Relaxed point defects in Ba2CdAs2 (Ibam)

Each is one defect in a periodic cell, named by the atoms that it adds and removes. Nearby atoms may have rearranged, and its site needn't be the most stable one. Unless it was free, the lattice is the bulk crystal's, which may come from another functional.

One Cd vacancy (As24Ba24Cd11), relaxed in r2SCAN:
59
Lattice="-10.7253 6.8019 3.3804 10.7253 6.8019 -3.3804 0 13.6037 -13.5215" pbc="T T T"
As 1.551 15.234 -13.675
Ba 8.748 18.651 -13.735
Ba 4.895 15.574 -13.552
Ba 1.335 18.539 -13.555
As 5.207 18.932 -13.542
As 2.046 21.983 -13.524
Cd 3.593 20.414 -11.856
Cd -3.593 20.414 -11.806
Ba 1.967 15.376 -10.364
As 2.061 18.842 -10.165
As 5.531 15.12 -10.14
Ba -4.895 15.574 -10.11
Ba -1.335 18.539 -10.107
As -5.207 18.932 -10.12
As -2.046 21.983 -10.139
Ba 1.36 22.293 -10.121
As 1.539 11.994 -9.99
As -1.551 15.234 -9.987
Ba -8.748 18.651 -9.928
Cd 7.147 13.604 -8.476
Cd -0.004 13.608 -8.413
Cd -3.626 20.43 -8.448
Ba -1.328 8.722 -6.793
Ba -4.907 11.671 -6.834
As 5.619 12.053 -6.77
Ba 4.867 15.493 -6.832
Ba 1.352 18.483 -6.782
As -2.013 18.907 -6.773
As 2.026 8.302 -6.746
Ba 5.859 8.691 -6.69
Ba 2.259 11.664 -6.731
As -1.563 12.076 -6.745
As -5.611 15.133 -6.746
As 1.552 15.13 -6.744
Ba -2.264 15.538 -6.734
Ba -5.869 18.498 -6.733
Cd -7.119 13.588 -5.068
Cd 0 13.599 -5.071
Cd 3.578 6.802 -5.046
Ba -1.352 4.88 -3.359
As 2.013 5.303 -3.368
As -2.026 8.302 -3.395
As 5.194 8.318 -3.381
Ba -2.259 11.664 -3.411
As -5.619 12.053 -3.371
As 1.563 12.076 -3.396
As -1.552 15.13 -3.397
Ba 1.328 8.722 -3.348
Ba 4.907 11.671 -3.307
Cd -3.606 6.786 -1.693
Cd 3.626 6.826 -1.693
Cd 0.004 13.608 -1.729
As -1.539 11.994 -0.151
As -2.061 5.238 0.024
As -5.114 8.331 -0.014
Ba -8.462 8.737 -0.027
Ba -1.36 8.689 -0.021
Ba -4.856 11.696 -0.027
Ba -1.967 1.772 0.223
